Relaxed surfaces of LuCu2Ni3 (R3m)

Miller indices refer to the conventional cell with roughly a = 4.8 Å, c = 11.8 Å. A slab's termination, or an adsorbate's site, needn't be the most stable one. Unless it was free, the lattice is the bulk crystal's, which may come from another functional.

A (0001) slab (6 Cu, 3 Lu and 9 Ni atoms), relaxed in r2SCAN with the first 9 atoms held:
18
Lattice="4.7895 0 0 -2.3948 4.1478 0 0 0 25.5271" pbc="T T F"
Cu 0 0 6.787
Cu 2.395 1.383 6.798
Lu 0 2.765 7.408
Ni 1.197 0.691 8.825
Ni 3.592 0.691 8.825
Ni 2.395 2.766 8.825
Cu 0 2.765 10.282
Cu 0 0 10.774
Lu 2.395 1.383 11.286
Ni 0 1.392 12.742
Ni -1.189 3.452 12.742
Ni 1.189 3.452 12.742
Cu 2.395 1.383 14.256
Cu 0 2.765 14.67
Lu 0 0 15.206
Ni 2.395 0.015 16.582
Ni 1.211 2.066 16.582
Ni 3.579 2.066 16.582

A (0001) slab with H added as an adsorbate (18 Cu, 1 H, 9 Lu and 27 Ni atoms), relaxed in r2SCAN with the first 27 atoms held:
55
Lattice="0 8.2957 0 -7.1843 4.1478 0 0 0 25.5271" pbc="T T F"
Cu 0 0 6.787
Cu -2.395 1.383 6.798
Cu -2.395 4.148 6.787
Cu -4.79 5.53 6.798
Cu 0 5.53 6.798
Cu -4.79 8.296 6.787
Lu -4.79 2.765 7.408
Lu 0 2.765 7.408
Lu -2.395 6.913 7.408
Ni -1.197 0.691 8.825
Ni -2.395 2.766 8.825
Ni -5.987 4.839 8.825
Ni -3.592 4.839 8.825
Ni -1.198 4.839 8.825
Ni -4.79 6.913 8.825
Ni 0 6.913 8.825
Ni -5.987 8.987 8.825
Ni -3.592 8.987 8.825
Cu -4.79 2.765 10.282
Cu 0 2.765 10.282
Cu -2.395 6.913 10.282
Cu 0 0 10.774
Cu -2.395 4.148 10.774
Cu -4.79 8.296 10.774
Lu -2.395 1.383 11.286
Lu -4.79 5.53 11.286
Lu 0 5.53 11.286
Ni -5.978 3.453 12.743
Ni -3.6 3.453 12.742
Ni -1.189 3.452 12.737
Ni -7.183 5.54 12.743
Ni -2.395 5.54 12.742
Ni -5.994 7.599 12.742
Ni -3.584 7.6 12.742
Ni -1.205 7.6 12.739
Ni -4.79 9.688 12.737
Cu -2.395 1.383 14.244
Cu -4.791 5.529 14.205
Cu 0 5.53 14.244
Cu -0.004 2.768 14.672
Cu -2.394 6.914 14.673
Cu -4.789 11.057 14.672
Lu -7.173 4.155 15.209
Lu -2.408 4.156 15.208
Lu -4.789 8.28 15.208
Ni -1.221 2.076 16.571
Ni -4.787 4.133 16.631
Ni -0.013 4.167 16.572
Ni -5.999 6.231 16.631
Ni -3.578 6.23 16.636
Ni -1.175 6.225 16.573
Ni -2.381 8.314 16.573
Ni -5.997 10.348 16.571
Ni -3.583 10.349 16.572
H -4.784 5.534 17.554

A (0001) slab with H added as an adsorbate (18 Cu, 1 H, 9 Lu and 27 Ni atoms), relaxed in r2SCAN with the first 27 atoms held:
55
Lattice="0 8.2957 0 -7.1843 4.1478 0 0 0 25.5271" pbc="T T F"
Ni -3.579 2.066 6.442
Ni -1.211 2.066 6.442
Ni -4.79 4.163 6.442
Ni 0 4.163 6.442
Ni -5.974 6.214 6.442
Ni -3.605 6.214 6.442
Ni -1.184 6.214 6.442
Ni -2.395 8.311 6.442
Ni -6 10.362 6.442
Lu 0 0 7.818
Lu -2.395 4.148 7.818
Lu -4.79 8.296 7.818
Cu -4.79 2.765 8.353
Cu 0 2.765 8.353
Cu -2.395 6.913 8.353
Cu -2.395 1.383 8.767
Cu -4.79 5.53 8.767
Cu 0 5.53 8.767
Ni 0 1.393 10.282
Ni -5.978 3.451 10.282
Ni -3.601 3.451 10.282
Ni -1.188 3.451 10.282
Ni -2.395 5.541 10.282
Ni -5.996 7.599 10.282
Ni -3.583 7.599 10.282
Ni -1.206 7.599 10.282
Ni -4.79 9.689 10.282
Lu -4.786 5.527 11.724
Lu -7.183 9.677 11.723
Lu -2.4 9.68 11.724
Cu -0.004 0.022 12.249
Cu -4.792 8.293 12.246
Cu -2.386 4.148 12.252
Cu -4.785 2.763 12.786
Cu -0.004 2.752 12.768
Cu -2.404 6.914 12.755
Ni -7.179 11.036 14.126
Ni -2.39 2.751 14.198
Ni -5.984 4.816 14.219
Ni -3.594 4.821 14.19
Ni -1.192 4.821 14.222
Ni -4.797 6.899 14.188
Ni -5.983 8.974 14.205
Ni -3.592 8.979 14.189
Ni -1.187 8.97 14.235
Lu 0 2.75 15.631
Lu -2.383 6.9 15.603
Lu -4.817 11.044 15.656
Cu -2.412 4.126 16.236
Cu -4.765 5.539 16.222
Cu -4.766 8.259 16.231
Cu -7.173 9.707 16.234
Cu -2.407 9.672 16.227
Cu -7.173 12.384 16.265
H -6.731 11.019 17.18

A (0001) slab with N added as an adsorbate (18 Cu, 9 Lu, 1 N and 27 Ni atoms), relaxed in r2SCAN with the first 27 atoms held:
55
Lattice="0 8.2957 0 -7.1843 4.1478 0 0 0 25.5271" pbc="T T F"
Cu 0 0 6.787
Cu -2.395 1.383 6.798
Cu -2.395 4.148 6.787
Cu -4.79 5.53 6.798
Cu 0 5.53 6.798
Cu -4.79 8.296 6.787
Lu -4.79 2.765 7.408
Lu 0 2.765 7.408
Lu -2.395 6.913 7.408
Ni -1.197 0.691 8.825
Ni -2.395 2.766 8.825
Ni -5.987 4.839 8.825
Ni -3.592 4.839 8.825
Ni -1.198 4.839 8.825
Ni -4.79 6.913 8.825
Ni 0 6.913 8.825
Ni -5.987 8.987 8.825
Ni -3.592 8.987 8.825
Cu -4.79 2.765 10.282
Cu 0 2.765 10.282
Cu -2.395 6.913 10.282
Cu 0 0 10.774
Cu -2.395 4.148 10.774
Cu -4.79 8.296 10.774
Lu -2.395 1.383 11.286
Lu -4.79 5.53 11.286
Lu 0 5.53 11.286
Ni -1.185 3.449 12.739
Ni -5.98 3.455 12.748
Ni -3.602 3.454 12.749
Ni -7.183 5.537 12.748
Ni -2.398 5.537 12.75
Ni -5.994 7.598 12.749
Ni -3.588 7.598 12.75
Ni -1.212 7.596 12.742
Ni -4.789 9.693 12.739
Cu -4.799 5.525 14.121
Cu -0.014 5.527 14.242
Cu -2.405 9.668 14.242
Cu -4.797 2.774 14.681
Cu -7.18 6.902 14.681
Cu -2.412 6.903 14.682
Lu -2.41 4.145 15.201
Lu -4.8 8.284 15.201
Lu -0.003 8.294 15.206
Ni -1.245 2.057 16.564
Ni -0.023 4.17 16.573
Ni -1.182 6.204 16.574
Ni -2.403 8.318 16.574
Ni -6.025 10.337 16.564
Ni -3.584 10.338 16.573
Ni -4.802 4.061 16.743
Ni -6.068 6.254 16.743
Ni -3.543 6.25 16.734
N -4.804 5.522 17.66

A (10-11) slab (6 Cu, 3 Lu and 9 Ni atoms), relaxed in r2SCAN with the first 9 atoms held:
18
Lattice="4.7907 0 0 -2.3965 4.1482 0 0 0 25.5049" pbc="T T F"
Cu -0.029 2.782 6.731
Ni 2.405 1.377 6.83
Lu 4.778 0.007 7.303
Ni 2.381 0.01 8.814
Cu 1.179 2.085 8.819
Ni 3.577 2.081 8.814
Cu 4.766 0.014 10.281
Ni -0.014 2.773 10.754
Lu 2.391 1.385 11.25
Ni -0.019 1.385 12.735
Cu -1.227 3.473 12.718
Ni 1.186 3.472 12.735
Cu 2.404 1.377 14.196
Ni -2.39 4.145 14.668
Lu 0.03 2.748 15.157
Ni 1.246 0.677 16.53
Ni 2.432 2.731 16.53
Cu 3.627 0.672 16.671

A (10-11) slab (6 Cu, 3 Lu and 9 Ni atoms), relaxed in r2SCAN with the first 9 atoms held:
18
Lattice="4.7907 0 0 -2.3965 4.1482 0 0 0 25.5049" pbc="T T F"
Cu 3.63 0.67 6.335
Ni 1.249 0.675 6.482
Ni 2.434 2.729 6.482
Lu 0.034 2.745 7.853
Ni -2.391 4.145 8.342
Cu 2.408 1.375 8.812
Ni -0.014 1.38 10.281
Cu -1.222 3.47 10.281
Ni 1.192 3.47 10.281
Lu 2.394 1.383 11.764
Ni -0.015 2.774 12.245
Cu 4.767 0.014 12.797
Ni 2.378 0.011 14.198
Cu 1.175 2.087 14.192
Ni 3.574 2.084 14.198
Lu 4.774 0.009 15.725
Ni 2.401 1.379 16.181
Cu -0.032 2.784 16.281

A (10-11) slab with H added as an adsorbate (18 Cu, 1 H, 9 Lu and 27 Ni atoms), relaxed in r2SCAN with the first 27 atoms held:
55
Lattice="-0.0024 8.2964 0 -7.1849 -4.1482 0 0 0 25.5049" pbc="T T F"
Cu -2.423 -1.367 6.731
Cu -4.819 2.782 6.731
Cu -0.029 2.782 6.731
Ni -7.177 1.377 6.83
Ni -2.386 1.377 6.83
Ni -4.782 5.525 6.83
Lu -4.803 0.007 7.303
Lu -0.012 0.007 7.303
Lu -2.409 4.155 7.303
Cu -6.006 -2.064 8.819
Ni -3.608 -2.067 8.814
Ni -2.409 0.01 8.814
Ni -6.005 2.081 8.814
Cu -3.612 2.085 8.819
Ni -1.214 2.081 8.814
Ni -4.806 4.158 8.814
Ni -0.015 4.158 8.814
Cu -1.218 6.233 8.819
Cu -4.816 0.014 10.281
Cu -0.025 0.014 10.281
Cu -2.421 4.163 10.281
Ni -2.408 -1.375 10.754
Ni -4.805 2.773 10.754
Ni -0.014 2.773 10.754
Lu -4.794 -2.763 11.25
Lu -2.4 1.385 11.25
Lu -0.005 5.533 11.25
Ni -5.996 -0.676 12.737
Cu -3.619 -0.678 12.722
Ni -1.205 -0.674 12.724
Ni -4.81 1.381 12.724
Ni -0.018 1.382 12.737
Cu -6.014 3.472 12.722
Ni -3.6 3.47 12.733
Cu -1.222 3.47 12.732
Ni -2.412 5.53 12.733
Cu -7.161 1.363 14.189
Cu -2.366 1.371 14.189
Cu -4.776 5.522 14.163
Ni -4.777 0.003 14.673
Ni -7.183 4.135 14.673
Ni -2.396 4.148 14.682
Lu -7.131 -1.414 15.171
Lu -4.748 2.747 15.153
Lu -2.36 6.885 15.153
Ni -3.524 0.68 16.515
Ni -7.142 2.711 16.515
Ni -2.33 2.716 16.527
Ni -1.123 4.807 16.527
Ni -4.722 -1.42 16.561
Ni -5.923 4.799 16.561
Cu -5.929 0.67 16.675
Cu -1.149 0.65 16.675
Cu -3.522 4.798 16.745
H -4.861 -2.724 17.584

A (10-11) slab with H added as an adsorbate (18 Cu, 1 H, 9 Lu and 27 Ni atoms), relaxed in r2SCAN with the first 27 atoms held:
55
Lattice="-0.0024 8.2964 0 -7.1849 -4.1482 0 0 0 25.5049" pbc="T T F"
Cu -5.952 0.67 6.335
Cu -1.161 0.67 6.335
Cu -3.557 4.818 6.335
Ni -4.751 -1.419 6.482
Ni -3.542 0.675 6.482
Ni -7.147 2.729 6.482
Ni -2.356 2.729 6.482
Ni -5.938 4.823 6.482
Ni -1.148 4.823 6.482
Lu -7.151 -1.403 7.853
Lu -4.757 2.745 7.853
Lu -2.362 6.893 7.853
Ni -4.785 -0.003 8.342
Ni -7.182 4.145 8.342
Ni -2.391 4.145 8.342
Cu -7.173 1.375 8.812
Cu -2.382 1.375 8.812
Cu -4.779 5.523 8.812
Ni -5.993 -0.678 10.281
Cu -3.616 -0.678 10.281
Ni -1.202 -0.678 10.281
Ni -4.805 1.38 10.281
Ni -0.014 1.38 10.281
Cu -6.013 3.47 10.281
Ni -3.599 3.47 10.281
Cu -1.222 3.47 10.281
Ni -2.411 5.529 10.281
Lu -4.791 -2.765 11.763
Lu -2.4 1.382 11.761
Lu -0.002 5.533 11.759
Ni -2.41 -1.368 12.247
Ni -4.801 2.773 12.249
Ni -0.007 2.779 12.248
Cu -4.817 0.01 12.803
Cu -0.022 0.009 12.789
Cu -2.42 4.165 12.807
Cu -6.012 -2.058 14.212
Ni -3.617 -2.063 14.202
Ni -2.428 0.005 14.217
Ni -6.006 2.071 14.195
Cu -3.617 2.085 14.206
Ni -1.219 2.08 14.15
Ni -4.808 4.158 14.2
Ni -0.024 4.152 14.225
Cu -1.226 6.227 14.187
Lu -4.801 0.013 15.738
Lu -0.031 0.01 15.712
Lu -2.404 4.137 15.75
Ni -7.171 1.419 16.186
Ni -2.312 1.426 16.195
Ni -4.77 5.529 16.19
Cu -2.428 -1.386 16.277
Cu -4.858 2.799 16.279
Cu -0.054 2.772 16.296
H -1.509 2.423 17.168

A (10-11) slab with N added as an adsorbate (18 Cu, 9 Lu, 1 N and 27 Ni atoms), relaxed in r2SCAN with the first 27 atoms held:
55
Lattice="-0.0024 8.2964 0 -7.1849 -4.1482 0 0 0 25.5049" pbc="T T F"
Cu -2.423 -1.367 6.731
Cu -4.819 2.782 6.731
Cu -0.029 2.782 6.731
Ni -7.177 1.377 6.83
Ni -2.386 1.377 6.83
Ni -4.782 5.525 6.83
Lu -4.803 0.007 7.303
Lu -0.012 0.007 7.303
Lu -2.409 4.155 7.303
Cu -6.006 -2.064 8.819
Ni -3.608 -2.067 8.814
Ni -2.409 0.01 8.814
Ni -6.005 2.081 8.814
Cu -3.612 2.085 8.819
Ni -1.214 2.081 8.814
Ni -4.806 4.158 8.814
Ni -0.015 4.158 8.814
Cu -1.218 6.233 8.819
Cu -4.816 0.014 10.281
Cu -0.025 0.014 10.281
Cu -2.421 4.163 10.281
Ni -2.408 -1.375 10.754
Ni -4.805 2.773 10.754
Ni -0.014 2.773 10.754
Lu -4.794 -2.763 11.25
Lu -2.4 1.385 11.25
Lu -0.005 5.533 11.25
Ni -6 -0.677 12.733
Cu -3.622 -0.675 12.736
Ni -1.208 -0.679 12.741
Ni -4.81 1.385 12.733
Ni -0.019 1.38 12.732
Cu -6.015 3.472 12.721
Ni -3.601 3.474 12.732
Cu -1.225 3.471 12.721
Ni -2.413 5.533 12.74
Cu -7.185 1.381 14.113
Cu -2.378 1.37 14.199
Cu -4.775 5.52 14.199
Ni -4.813 0.012 14.68
Ni -7.179 4.134 14.674
Ni -2.38 4.146 14.675
Lu -7.153 -1.377 15.159
Lu -4.781 2.731 15.159
Lu -2.346 6.882 15.17
Ni -4.721 -1.438 16.501
Ni -3.513 0.656 16.502
Ni -2.381 2.706 16.511
Ni -5.934 4.853 16.513
Cu -1.158 0.704 16.644
Cu -3.588 4.795 16.644
Ni -7.133 2.822 16.712
Ni -1.226 4.76 16.715
Cu -5.858 0.613 16.848
N -0.072 5.569 17.682

A (10-11) slab with N added as an adsorbate (18 Cu, 9 Lu, 1 N and 27 Ni atoms), relaxed in r2SCAN with the first 27 atoms held:
55
Lattice="-0.0024 8.2964 0 -7.1849 -4.1482 0 0 0 25.5049" pbc="T T F"
Cu -2.423 -1.367 6.731
Cu -4.819 2.782 6.731
Cu -0.029 2.782 6.731
Ni -7.177 1.377 6.83
Ni -2.386 1.377 6.83
Ni -4.782 5.525 6.83
Lu -4.803 0.007 7.303
Lu -0.012 0.007 7.303
Lu -2.409 4.155 7.303
Cu -6.006 -2.064 8.819
Ni -3.608 -2.067 8.814
Ni -2.409 0.01 8.814
Ni -6.005 2.081 8.814
Cu -3.612 2.085 8.819
Ni -1.214 2.081 8.814
Ni -4.806 4.158 8.814
Ni -0.015 4.158 8.814
Cu -1.218 6.233 8.819
Cu -4.816 0.014 10.281
Cu -0.025 0.014 10.281
Cu -2.421 4.163 10.281
Ni -2.408 -1.375 10.754
Ni -4.805 2.773 10.754
Ni -0.014 2.773 10.754
Lu -4.794 -2.763 11.25
Lu -2.4 1.385 11.25
Lu -0.005 5.533 11.25
Ni -5.993 -0.675 12.734
Cu -3.616 -0.678 12.725
Ni -1.205 -0.675 12.725
Ni -4.808 1.378 12.734
Ni -0.011 1.385 12.727
Cu -6.011 3.467 12.722
Ni -3.601 3.465 12.727
Cu -1.219 3.471 12.722
Ni -2.415 5.529 12.726
Cu -7.161 1.368 14.202
Cu -2.359 1.381 14.213
Cu -4.773 5.499 14.213
Ni -7.177 -4.143 14.653
Ni -4.787 -0.003 14.667
Ni -2.397 4.138 14.653
Lu -2.365 6.895 15.146
Lu -7.128 -1.389 15.164
Lu -4.757 2.718 15.165
Ni -7.145 2.723 16.496
Ni -2.343 2.729 16.514
Ni -5.933 4.812 16.515
Ni -1.142 4.824 16.497
Ni -4.735 -1.469 16.655
Ni -3.49 0.687 16.656
Cu -1.139 0.668 16.663
Cu -3.545 4.8 16.664
Cu -5.982 0.687 16.83
N -4.572 -0.127 17.728
